Relaxed structures: amorphous SiO2/HfO2 with an oxide layer of 75% Lu and 25% Ta

Each slab has the added oxide between SiO2 below and HfO2 above. Learned potentials melted, quenched and relaxed it. DFT then relaxed only its middle, for up to 12 steps.

A slab (Hf24Lu6O110Si24Ta2), relaxed in r2SCAN:
166
Lattice="10.5 0 0 0 10.5 0 0 0 29" pbc="T T F"
O 3.967 4.629 5.004
O 3.258 1.998 5.24
O 1.226 3.705 5.296
O 4.621 7.228 5.337
Si 2.859 3.557 5.599
O 6.643 5.344 5.667
Si 5.016 5.669 5.751
O 9.304 4.615 6.047
O 6.356 9.007 6.002
O 9.648 1.973 6.068
O 8.404 7.239 6.105
O 3.869 9.921 6.056
O 8.76 9.915 6.229
Si 10.417 3.417 6.278
Si 4.815 8.59 6.271
Si 8.084 5.656 6.432
Si 3.644 0.997 6.486
Si 7.81 8.662 6.634
Si 8.967 0.831 7.017
O 5.014 1.647 7.075
O 2.965 3.715 7.211
O 4.716 5.544 7.329
O 2.458 1.23 7.628
O 7.546 1.38 7.575
O 0.539 3.223 7.797
O 4.599 8.04 7.801
O 2.336 6.853 7.985
O 8.011 5.58 8.061
Si 6.07 1.26 8.222
Si 2.073 2.758 8.163
Si 3.93 6.607 8.227
O 9.85 0.458 8.311
O 7.625 8.585 8.267
O 5.637 10.237 8.59
O 10.43 6.488 8.785
O 0.984 8.976 8.876
Si 1.244 7.364 9.063
O 6.001 2.484 9.283
Si 9.066 5.801 9.293
Si 10.437 10.079 9.508
O 2.368 2.722 9.699
O 4.211 6.473 9.786
Si 7.985 8.354 9.809
O 9.179 9.339 10.248
O 9.453 4.556 10.265
O 8.352 6.872 10.264
Si 5.618 9.909 10.258
O 0.552 0.6 10.596
O 1.582 7.005 10.6
O 6.547 8.613 10.553
Si 5.907 2.25 10.865
O 6.331 0.68 10.952
Si 2.894 2.998 11.184
O 4.454 2.697 11.333
O 4.368 9.544 11.3
O 2.634 4.549 11.356
O 6.228 5.63 11.613
Lu 4.824 7.113 11.622
O 6.96 2.999 11.835
Si 9.837 4.374 11.846
Si 1.948 5.948 11.778
Si 0.588 1.425 11.994
O 10.165 2.789 12.036
O 2.1 1.999 12.176
O 0.506 5.39 12.398
Si 6.947 4.55 12.47
O 3.022 6.663 12.702
O 8.55 4.801 12.751
Si 4.524 9.906 13.011
O 0.18 0.409 13.175
O 4.967 0.882 13.267
O 5.657 8.784 13.452
O 3.157 9.411 13.748
O 8.409 9.483 13.725
O 6.299 4.309 13.919
Lu 6.492 2.107 14.178
O 0.819 8.396 14.593
Ta 10.006 9.856 14.663
Si 2.44 8.619 14.978
Ta 6.996 8.858 14.991
O 6.835 6.969 15.076
O 8.322 2.83 15.281
O 6.712 0.3 15.373
Lu 7.726 4.946 15.426
O 3.043 7.158 15.41
O 9.773 4.951 15.739
Lu 1.158 5.8 15.663
O 10.279 0.827 15.76
O 5.247 2.496 15.798
O 1.569 3.76 15.936
Hf 10.219 2.895 16.08
O 8.792 8.971 16.127
O 2.34 9.518 16.309
Lu 4.962 6.703 16.45
O 5.67 8.8 16.474
Hf 5.625 1.018 16.903
O 6.466 5.118 17.095
O 1.103 5.911 17.713
O 3.934 5.215 17.924
O 6.801 2.288 18.005
O 0.213 2.693 18.008
O 7.202 10.316 18.147
O 4.168 10.444 18.086
O 3.946 2.554 18.174
Lu 2.121 3.95 18.199
O 3.987 7.798 18.194
O 0.365 8.404 18.206
O 7.298 7.714 18.285
Hf 8.921 9.033 18.271
Hf 2.292 9.134 18.269
Hf 5.511 3.906 18.383
Hf 5.657 9.059 18.704
O 9.337 0.205 19.322
O 1.928 0.253 19.355
O 9.233 5.516 19.445
Hf 0.452 6.598 19.522
Hf 3.824 1.301 19.73
Hf 7.379 1.308 19.706
Hf 0.256 1.601 19.712
O 5.748 5.353 19.787
Hf 3.82 6.418 19.751
Hf 7.544 6.416 19.799
O 2.099 5.367 19.947
O 5.622 0.136 20.069
O 2.1 2.634 20.138
O 2.221 7.934 20.064
O 9.064 7.985 20.13
O 9.004 2.559 20.226
O 5.609 2.684 20.189
O 5.554 7.837 20.262
O 0.352 1.5 21.825
O 3.857 1.501 21.829
O 7.354 1.503 21.828
O 0.355 6.75 21.825
O 3.857 6.751 21.828
O 7.35 6.751 21.83
O 0.356 4.026 22.02
O 3.858 4.028 22.021
O 7.351 4.029 22.022
O 0.355 9.278 22.02
O 3.857 9.277 22.021
O 7.353 9.279 22.02
Hf 2.107 2.912 22.308
Hf 5.604 2.911 22.312
Hf 9.104 2.912 22.309
Hf 2.105 8.163 22.307
Hf 5.605 8.161 22.311
Hf 9.104 8.163 22.309
Hf 3.857 0.247 23.412
Hf 7.356 0.248 23.412
Hf 0.356 0.25 23.409
Hf 0.356 5.498 23.409
Hf 3.857 5.497 23.412
Hf 7.354 5.497 23.413
O 2.101 1.543 23.782
O 5.609 1.541 23.788
O 9.107 1.542 23.784
O 2.108 4.35 23.835
O 5.603 4.347 23.843
O 9.104 4.348 23.835
O 2.102 6.792 23.778
O 5.605 6.79 23.786
O 9.107 6.789 23.779
O 2.107 9.602 23.833
O 5.606 9.599 23.839
O 9.104 9.6 23.835

A slab (Hf24Lu6O110Si24Ta2), relaxed in r2SCAN:
166
Lattice="10.5 0 0 0 10.5 0 0 0 29" pbc="T T F"
O 2.502 4.258 5.003
O 5.231 5.897 5.226
O 10.445 3.09 5.422
Si 3.899 4.96 5.653
O 7.493 2.953 5.847
O 7.966 6.501 5.882
Si 1.437 3.488 6.016
O 4.702 3.563 5.981
Si 9.06 3.06 6.362
Si 6.396 6.218 6.37
O 0.376 6.528 6.395
O 3.147 6.063 6.626
O 2.119 2.193 6.681
Si 6.14 3.351 6.73
Si 9.309 6.097 6.765
O 9.16 4.525 7.007
O 5.918 7.503 7.225
O 6.425 4.864 7.307
Si 1.668 5.991 7.316
O 9.197 1.808 7.396
O 1.319 4.409 7.376
O 5.834 2.175 7.799
O 3.481 0.656 8.045
O 5.696 10.062 7.964
Si 2.323 1.757 8.233
O 9.209 6.753 8.213
Si 6.169 8.598 8.385
Si 5.029 0.92 8.464
O 7.749 8.847 8.576
O 0.892 1.212 8.755
O 1.892 6.64 8.796
Si 9.854 1.72 8.878
O 3.027 2.848 9.209
Si 8.758 7.818 9.324
O 4.233 5.393 9.575
O 9.134 0.532 9.723
O 9.4 3.05 9.664
O 5.573 8.12 9.826
O 6.943 4.22 9.967
O 4.949 1.238 10.069
Si 2.736 5.986 10.069
O 9.962 8.628 10.063
Si 3.869 2.386 10.517
Si 5.487 4.758 10.456
O 7.906 7.193 10.564
Si 8.259 3.52 10.789
O 1.808 4.908 10.797
Si 9.656 10.023 10.843
Si 6.382 7.425 11.055
O 3.057 7.178 11.194
O 4.74 3.537 11.259
O 2.777 1.859 11.55
O 5.846 5.956 11.473
O 7.584 2.293 11.599
O 0.425 0.123 11.651
O 9.104 4.469 11.756
O 8.532 9.778 12.038
Lu 0.578 4.67 12.442
O 6.174 8.2 12.469
Si 2.994 7.133 12.806
Si 0.508 0.55 13.224
Lu 6.591 1.566 13.192
Si 2.983 1.916 13.159
O 2.054 5.973 13.406
O 10.16 6.492 13.446
O 4.454 1.328 13.507
O 4.407 6.518 13.496
O 2.065 0.63 13.648
O 10.326 1.953 13.63
O 2.497 3.356 13.68
O 2.711 8.458 13.66
Si 8.7 9.666 13.656
O 10.303 9.764 14.034
Ta 6.023 7.284 14.185
O 8.136 8.213 14.17
O 7.576 5.876 14.337
O 7.986 0.402 14.375
Si 8.965 6.754 14.419
O 7.332 2.983 14.54
Lu 3.484 4.951 14.827
Lu 3.709 10 14.931
O 5.438 8.625 15.169
O 4.958 3.409 15.399
Lu 1.181 7.651 15.376
Lu 9.236 2.247 15.45
Ta 6.912 4.415 15.688
O 5.546 5.899 15.736
O 5.495 0.766 15.912
O 9.562 6.937 15.892
O 2.977 1.453 15.972
Si 4.495 2.026 16.116
O 2.267 6.008 16.074
O 8.779 4.344 16.182
O 2.127 9.389 16.16
O 10.46 1.656 17.087
O 6.651 4.187 17.54
Hf 2.055 0.36 17.646
O 7.62 1.79 17.658
O 4.624 2.215 17.705
O 0.653 7.2 17.706
Hf 9.442 5.974 17.809
O 7.449 6.735 17.817
O 3.973 7.211 17.818
O 0.564 4.629 17.857
O 3.892 4.648 17.901
O 7.542 9.722 17.877
O 0.311 9.836 17.939
O 4.014 10.096 17.912
Hf 5.887 0.549 18.125
Hf 2.277 5.921 18.153
Hf 5.561 5.956 18.158
Hf 9.17 0.525 18.283
O 2.15 2.096 18.898
Hf 0.489 3.248 19.283
Hf 3.985 3.229 19.329
Hf 7.44 3.178 19.281
Hf 7.507 8.295 19.343
Hf 3.963 8.573 19.332
O 9.313 7.263 19.426
Hf 0.531 8.438 19.382
O 9.066 4.57 19.506
O 9.313 2.032 19.605
O 5.711 7.32 19.638
O 5.853 1.966 19.678
O 2.256 7.306 19.675
O 2.197 9.858 19.685
O 2.214 4.5 19.83
O 5.71 4.581 19.786
O 5.764 9.789 19.776
O 9.191 9.751 19.878
O 0.471 3.418 21.447
O 3.968 3.418 21.447
O 7.47 3.421 21.446
O 0.472 8.669 21.448
O 3.969 8.669 21.45
O 7.473 8.67 21.449
O 0.475 0.694 21.642
O 3.974 0.694 21.643
O 7.475 0.696 21.64
O 0.476 5.946 21.643
O 3.975 5.945 21.643
O 7.476 5.947 21.64
Hf 2.225 4.83 21.933
Hf 5.725 4.832 21.93
Hf 9.225 4.832 21.93
Hf 2.224 10.081 21.934
Hf 5.724 10.082 21.932
Hf 9.224 10.082 21.933
Hf 0.475 2.167 23.031
Hf 3.975 2.167 23.031
Hf 7.476 2.168 23.029
Hf 0.477 7.417 23.033
Hf 3.977 7.415 23.033
Hf 7.476 7.416 23.032
O 2.221 3.46 23.406
O 5.722 3.462 23.402
O 9.222 3.462 23.402
O 2.222 8.71 23.408
O 5.722 8.711 23.404
O 9.225 8.711 23.406
O 2.225 1.019 23.457
O 5.726 1.02 23.456
O 9.225 1.02 23.456
O 2.228 6.268 23.458
O 5.728 6.27 23.456
O 9.226 6.27 23.456

A slab (Hf24Lu6O110Si24Ta2), relaxed in r2SCAN:
166
Lattice="10.5 0 0 0 10.5 0 0 0 29" pbc="T T F"
O 4.016 4.548 5.249
O 9.2 5.596 5.321
O 5.059 8.904 5.33
O 1.372 5.433 5.368
O 3.246 7.139 5.429
O 6.581 5.103 5.455
O 7.426 7.683 5.494
O 5.934 2.507 5.613
O 7.062 10.428 5.567
O 8.515 2.015 5.716
O 2.529 9.743 5.707
Si 2.9 5.617 5.836
O 0.161 3.307 5.889
Si 5.436 4.038 5.92
Si 7.759 6.128 5.903
O 0.315 0.647 6.019
Si 0.003 4.905 6.042
Si 3.629 8.592 6
Si 6.535 8.962 5.996
Si 7.073 1.446 6.147
Si 9.963 1.967 6.419
Si 1.467 10.311 6.792
O 5.168 4.098 7.536
O 2.956 5.472 7.462
O 7.894 6.068 7.514
O 0.84 8.974 7.51
O 10.377 5.223 7.641
O 3.792 8.636 7.636
O 6.391 8.9 7.635
O 7.075 1.338 7.765
O 2.117 0.875 7.866
O 9.82 1.981 8.039
O 5.305 6.587 7.995
O 4.625 1.343 8.345
Si 4.356 5.309 8.26
Si 5.158 8.145 8.378
Si 9.157 5.873 8.494
O 9.094 10.058 8.539
Si 8.657 1.089 8.706
Si 10.237 8.887 8.705
O 9.517 7.472 8.781
Si 3.184 1.062 9.064
Si 6.019 1.45 9.27
O 4.359 5.039 9.836
O 4.717 8.127 9.921
O 6.039 0.043 10.047
O 7.925 1.679 9.958
O 2.789 2.353 9.96
O 8.828 5.364 9.951
O 3.204 10.264 10.01
O 0.41 9.032 10.127
O 5.792 2.788 10.221
Si 5.149 4.149 10.929
Si 3.801 9.055 10.917
Lu 8.71 7.024 11.333
O 7.367 8.575 11.253
Si 6.414 9.84 11.54
Si 2.751 2.721 11.552
O 2.476 8.35 11.565
Si 0.922 8.88 11.655
O 6.374 4.76 11.796
O 1.384 3.458 11.912
O 4.016 3.654 11.944
O 4.883 9.451 12.043
Lu 7.489 2.407 12.071
O 0.827 10.392 12.173
O 2.979 1.367 12.406
O 7.005 0.454 12.512
O 9.385 2.844 12.495
O 10.362 7.944 12.463
Si 0.309 3.183 13.136
Si 1.774 0.661 13.23
O 8.285 6.489 13.351
Hf 6.708 5.408 13.796
O 0.911 1.832 13.895
O 5.339 6.814 13.874
O 6.71 3.215 13.961
O 0.227 4.416 14.135
O 2.395 10.008 14.163
Hf 9.31 8.025 14.617
O 9.519 9.955 14.76
Si 4.668 7.377 15.228
O 3.095 7.012 15.421
O 7.479 8.269 15.424
O 4.676 4.282 15.49
O 0.762 8.05 15.484
O 4.506 9 15.545
O 7.415 4.912 15.713
Ta 6.047 3.169 15.764
Ta 2.373 9.003 15.773
O 5.178 1.548 16.02
Lu 9.969 4.485 16.032
O 0.053 2.344 16.345
O 9.308 6.677 16.335
Lu 6.311 10.071 16.307
Hf 10.001 0.442 16.404
O 5.394 6.634 16.469
O 1.516 10.457 16.599
O 7.926 1.096 16.685
Lu 3.353 5.31 16.999
O 1.147 5.456 17.078
Hf 7.303 6.849 17.061
O 2.983 3.215 17.484
Hf 0.416 7.307 17.593
O 9.718 9.103 17.68
O 6.247 3.161 17.842
O 2.295 8.307 17.785
O 6.669 8.589 17.869
O 9.309 3.707 18.008
O 5.229 0.194 18.237
Hf 4.29 1.994 18.3
Lu 1.082 2.542 18.278
Hf 8.093 2.106 18.471
O 9.937 1.044 18.629
O 4.47 5.514 18.763
O 7.459 5.738 18.772
O 2.623 0.965 18.995
O 10.155 6.559 19.198
Hf 2.562 9.553 19.483
O 7.62 0.499 19.588
Hf 5.912 4.591 19.556
Hf 6.148 9.506 19.587
Hf 9.381 9.758 19.584
Hf 9.44 4.814 19.685
O 4.63 2.972 19.972
O 0.525 3.571 20.026
O 0.75 8.966 20.038
O 7.777 3.406 20.089
O 7.87 8.521 20.142
O 4.284 8.749 20.069
O 2.514 4.604 21.726
O 6.016 4.605 21.725
O 9.514 4.604 21.724
O 2.513 9.856 21.737
O 6.016 9.855 21.735
O 9.512 9.855 21.74
O 2.514 2.075 21.924
O 6.011 2.076 21.925
O 9.512 2.076 21.926
O 2.514 7.329 21.93
O 6.013 7.328 21.929
O 9.514 7.328 21.93
Hf 0.764 3.19 22.207
Hf 4.263 3.189 22.209
Hf 7.762 3.19 22.207
Hf 0.764 8.443 22.222
Hf 4.264 8.441 22.22
Hf 7.763 8.442 22.221
Hf 2.513 0.606 23.319
Hf 6.013 0.604 23.319
Hf 9.512 0.608 23.321
Hf 9.513 5.85 23.312
Hf 2.513 5.851 23.312
Hf 6.013 5.851 23.312
O 4.261 1.749 23.74
O 0.763 1.751 23.736
O 7.761 1.751 23.738
O 0.763 4.555 23.682
O 4.264 4.555 23.682
O 7.766 4.556 23.682
O 0.763 6.996 23.741
O 4.262 6.995 23.741
O 7.761 6.996 23.74
O 0.764 9.81 23.697
O 4.267 9.807 23.694
O 7.761 9.809 23.696

A slab (Hf24Lu6O110Si24Ta2), relaxed in r2SCAN:
166
Lattice="10.5 0 0 0 10.5 0 0 0 29" pbc="T T F"
O 6.726 3.791 5.104
O 4.233 2.712 5.174
O 1.91 1.123 5.564
O 9.252 4.657 5.601
Si 5.255 3.833 5.79
O 4.84 5.424 5.768
O 0.233 6.815 5.918
O 0.331 9.541 5.939
Si 3.357 1.663 6.091
Si 7.985 3.82 6.132
O 4.16 0.255 6.318
O 8.543 8.26 6.393
O 8.288 2.269 6.451
Si 10.364 5.351 6.556
Si 10.164 8.204 6.553
Si 1.011 0.326 6.665
O 1.026 4.237 6.699
O 6.202 9.382 6.792
O 4.175 7.852 6.924
Si 4.406 6.244 7.134
Si 4.647 9.438 7.171
O 10.489 1.35 7.371
O 2.946 2.609 7.372
O 5.408 3.419 7.386
Si 7.622 9.087 7.446
O 7.623 4.59 7.523
O 3.037 5.492 7.525
Si 8.918 1.454 7.689
Si 2.288 4.052 7.7
O 8.337 10.475 7.783
O 1.908 10.267 7.89
O 9.9 5.67 8.088
O 10.433 8.205 8.167
O 5.475 5.844 8.343
Si 6.268 4.406 8.376
O 4.267 9.809 8.713
O 7.386 8.302 8.831
O 8.599 2.178 9.087
Si 10.288 6.881 9.094
O 1.832 3.973 9.223
Si 2.739 9.874 9.226
O 6.774 3.905 9.857
O 2.505 8.464 9.944
O 0.996 6.464 10
O 9.179 7.295 10.243
O 2.581 0.539 10.32
Si 7.996 2.924 10.344
Si 7.82 8.158 10.384
Si 2.648 4.377 10.571
O 3.283 5.88 10.614
O 3.889 3.405 10.705
Si 2.238 7.113 10.806
O 7.873 9.707 10.972
O 7.165 1.803 11.23
O 9.239 3.535 11.191
O 6.832 7.371 11.406
O 0.669 1.709 11.708
O 1.404 4.227 11.661
Si 2.103 0.819 11.831
Si 0.171 3.258 11.941
Si 7.442 0.352 12.021
Lu 4.987 2.371 12.044
O 2.037 7.351 12.35
O 1.474 10.079 12.637
O 5.903 0.222 12.664
O 3.244 1.476 12.719
Si 6.878 7.256 13.048
O 8.439 0.577 13.212
O 10.315 3.202 13.546
O 6.832 5.69 13.483
O 8.217 7.98 13.576
Lu 10.422 0.567 13.735
O 5.497 3.44 13.66
O 5.619 8.129 13.661
Lu 1.868 8.408 14.064
Ta 5.341 9.905 14.356
O 2.094 4.223 14.454
Si 5.989 4.7 14.491
O 10.422 9.157 14.547
O 3.534 9.676 14.675
Si 0.862 3.279 14.836
O 1.203 1.687 15.128
O 4.746 5.552 15.113
Hf 8.707 8.556 15.438
O 6.825 9.615 15.642
O 5.153 0.849 15.67
O 2.218 6.965 15.725
O 6.865 4.208 15.798
O 7.29 6.968 15.872
O 10.489 3.928 16.044
Hf 3.028 5.097 15.973
Lu 3.061 1.108 16.286
Lu 8.696 5.308 16.299
O 9.901 7.116 16.253
O 9.361 10.195 16.723
O 2.667 3.199 16.85
O 1.615 9.412 16.913
Hf 6.331 0.188 17.409
Hf 6.068 7.071 17.358
Hf 1.094 7.393 17.361
O 7.412 1.861 17.476
O 4.489 5.452 17.694
O 4.846 8.885 17.685
O 1.845 5.457 17.778
O 10.161 1.876 17.942
Lu 6.022 3.567 17.87
Ta 0.295 10.445 17.899
O 4.772 1.635 17.97
O 7.371 8.441 18.047
Hf 0.722 3.653 18.103
O 9.789 5.166 18.124
O 7.179 5.599 18.154
O 2.079 0.945 18.35
O 10.364 8.622 18.571
O 2.394 7.425 19.086
Hf 8.528 1.812 19.244
O 7.338 0.14 19.313
Hf 3.339 5.378 19.345
Hf 3.865 8.697 19.393
Hf 3.482 1.93 19.487
O 7.409 3.436 19.512
O 2.22 3.631 19.506
Hf 8.564 8.913 19.549
Hf 8.521 5.128 19.657
O 9.9 0.145 19.788
O 4.685 3.681 19.781
O 4.879 7.044 19.848
O 9.964 3.53 19.906
O 4.274 0.08 19.987
O 8.923 7.046 20.095
O 1.291 1.839 21.494
O 6.541 1.842 21.493
O 1.288 5.33 21.495
O 6.54 5.332 21.495
O 1.287 8.83 21.491
O 6.536 8.835 21.49
O 4.013 1.832 21.694
O 9.262 1.833 21.688
O 4.011 5.33 21.695
O 9.261 5.332 21.691
O 4.008 8.828 21.688
O 9.26 8.834 21.682
Hf 5.122 0.08 21.975
Hf 10.374 0.083 21.974
Hf 5.128 3.582 21.982
Hf 10.377 3.583 21.978
Hf 5.123 7.08 21.977
Hf 10.374 7.082 21.974
Hf 2.538 1.829 23.081
Hf 7.789 1.831 23.078
Hf 2.537 5.327 23.083
Hf 7.789 5.332 23.08
Hf 2.536 8.826 23.078
Hf 7.788 8.832 23.074
O 1.24 0.084 23.448
O 6.492 0.086 23.447
O 6.492 7.087 23.449
O 3.681 0.074 23.501
O 8.933 0.08 23.499
O 1.244 3.582 23.456
O 3.686 3.578 23.507
O 6.495 3.585 23.457
O 8.936 3.581 23.501
O 1.24 7.079 23.45
O 3.682 7.079 23.505
O 8.933 7.085 23.5

A slab (Hf24Lu6O110Si24Ta2), relaxed in r2SCAN:
166
Lattice="10.5 0 0 0 10.5 0 0 0 30" pbc="T T F"
O 2.177 1.953 5.274
O 4.917 3.121 5.536
O 10.025 1.533 5.692
O 7.594 2.522 5.788
O 1.139 9.95 5.794
O 7.888 10.375 5.921
Si 3.613 2.255 6.047
Si 1.027 1.058 6.052
O 4.228 0.771 6.221
Si 8.544 1.323 6.337
O 7.317 7.693 6.318
Si 6.32 3.353 6.373
O 6.665 4.953 6.38
O 0.892 7.412 6.532
O 9.104 5.886 6.653
O 3.289 8.769 6.672
Si 1.653 8.799 6.841
O 0.946 4.78 6.875
Si 7.343 9.203 6.921
Si 7.544 6.204 6.96
Si 0.102 6.146 7.182
Si 4.272 9.977 7.19
O 3.107 3.1 7.347
O 5.803 9.532 7.313
O 1.308 1.248 7.658
O 6.145 2.661 7.851
Si 2.081 4.221 7.882
O 8.712 1.345 7.981
O 3.034 5.487 8.238
O 8.376 9.32 8.201
O 1.35 9.315 8.383
O 7.179 6.339 8.539
O 3.615 0.023 8.575
Si 2.012 0.276 8.769
O 10.498 6.438 8.762
Si 8.544 0.18 9.105
O 5.32 4.603 9.231
O 1.367 3.764 9.253
Si 5.882 3.119 9.364
Si 4.002 5.477 9.514
O 4.633 6.953 9.582
Si 6.256 6.957 9.748
O 6.576 8.489 10.03
O 1.984 1.049 10.124
O 4.718 2.293 10.106
O 9.848 10.493 10.071
O 7.319 0.355 10.176
O 7.246 3.106 10.28
Si 10.46 6.741 10.375
Si 1.681 4.275 10.759
O 3.231 4.821 10.791
O 0.488 8.225 10.777
O 8.985 6.483 11.032
Si 6.428 9.738 11.039
O 0.811 5.578 11.123
O 6.475 6.129 11.136
O 4.96 10.447 11.128
Si 10.381 9.65 11.388
Si 4.737 1.485 11.502
Si 1.834 1.45 11.65
O 1.317 2.992 11.677
Si 7.394 2.837 11.872
Si 7.808 5.988 11.995
O 0.926 0.214 12.181
O 3.333 1.568 12.325
O 8.584 1.876 12.439
O 5.951 2.221 12.381
O 7.817 4.351 12.478
O 9.354 9.221 12.487
O 6.67 9.351 12.552
O 7.728 6.599 13.499
O 2.264 4.509 13.863
Si 9.228 1.886 13.959
O 0.15 2.652 14.006
Lu 8.066 9.22 14.081
O 9.389 0.483 14.723
Hf 7.795 4.908 14.709
O 8.241 2.862 14.802
O 9.932 5.366 14.755
O 6.04 4.097 14.921
Lu 3.969 3.716 15.027
Ta 0.942 4.071 14.972
O 6.765 0.074 15.356
O 4.338 1.626 15.384
Lu 4.817 10.123 15.648
O 3.533 5.636 15.874
O 9.153 8.468 15.887
Lu 6.508 2.167 16.061
O 2.012 2.977 16.072
Hf 9.994 6.745 16.327
O 1.276 7.796 16.298
O 8.039 5.912 16.446
O 4.247 8.246 16.361
O 0.893 5.162 16.802
Ta 2.951 7.062 16.782
Lu 9.837 10.28 16.757
O 4.787 3.331 17.248
O 7.814 3.38 17.334
Lu 3.052 1.81 17.562
O 4.643 0.309 17.695
O 1.175 0.476 17.692
O 8.236 0.688 17.857
Hf 7.933 5.156 18.346
O 9.729 6.438 18.389
O 6.097 6.114 18.546
O 2.908 6.275 18.563
Hf 1.036 4.588 18.726
O 2.731 3.591 18.903
Hf 4.797 4.401 18.914
O 9.853 9.174 18.939
Hf 8.19 2.359 19.047
O 9.714 3.803 18.976
O 2.853 9.028 19.083
O 6.365 9.035 19.168
O 6.597 3.762 19.434
Hf 4.601 10.092 19.56
Hf 1.169 10.193 19.563
Hf 8.073 10.011 19.696
O 2.902 1.021 19.791
O 6.603 1.129 19.854
O 9.743 1.164 19.912
Hf 6.297 7.219 20.278
Hf 2.839 7.292 20.338
Hf 9.84 7.255 20.272
O 1.062 5.674 20.425
O 8.14 5.707 20.408
O 4.522 5.673 20.545
O 1.058 8.283 20.642
O 4.583 8.247 20.711
O 8.129 8.206 20.7
O 4.599 2.989 21.218
O 8.162 2.881 21.313
O 1.129 2.976 21.319
O 8.118 0.307 21.627
O 1.117 0.427 21.586
O 4.671 0.435 21.567
Hf 2.866 1.934 21.718
Hf 6.333 1.935 21.774
Hf 9.929 1.925 21.829
O 2.848 6.383 22.206
O 6.35 6.382 22.2
O 9.862 6.379 22.204
Hf 1.12 4.845 22.404
Hf 4.62 4.848 22.402
Hf 8.125 4.846 22.402
O 2.869 3.86 22.901
O 6.37 3.862 22.899
O 9.869 3.856 22.91
O 9.853 8.949 22.885
O 2.853 8.953 22.882
O 6.358 8.955 22.87
Hf 1.099 10.052 23.429
Hf 4.6 10.054 23.419
Hf 8.101 10.054 23.431
O 2.859 0.89 23.584
O 6.357 0.89 23.587
O 9.86 0.886 23.602
Hf 2.856 7.285 24.011
Hf 6.357 7.29 24.006
Hf 9.859 7.282 24.012
O 1.11 6.031 24.149
O 4.609 6.035 24.143
O 8.11 6.037 24.14
O 1.105 8.472 24.731
O 4.612 8.476 24.722
O 8.099 8.475 24.731
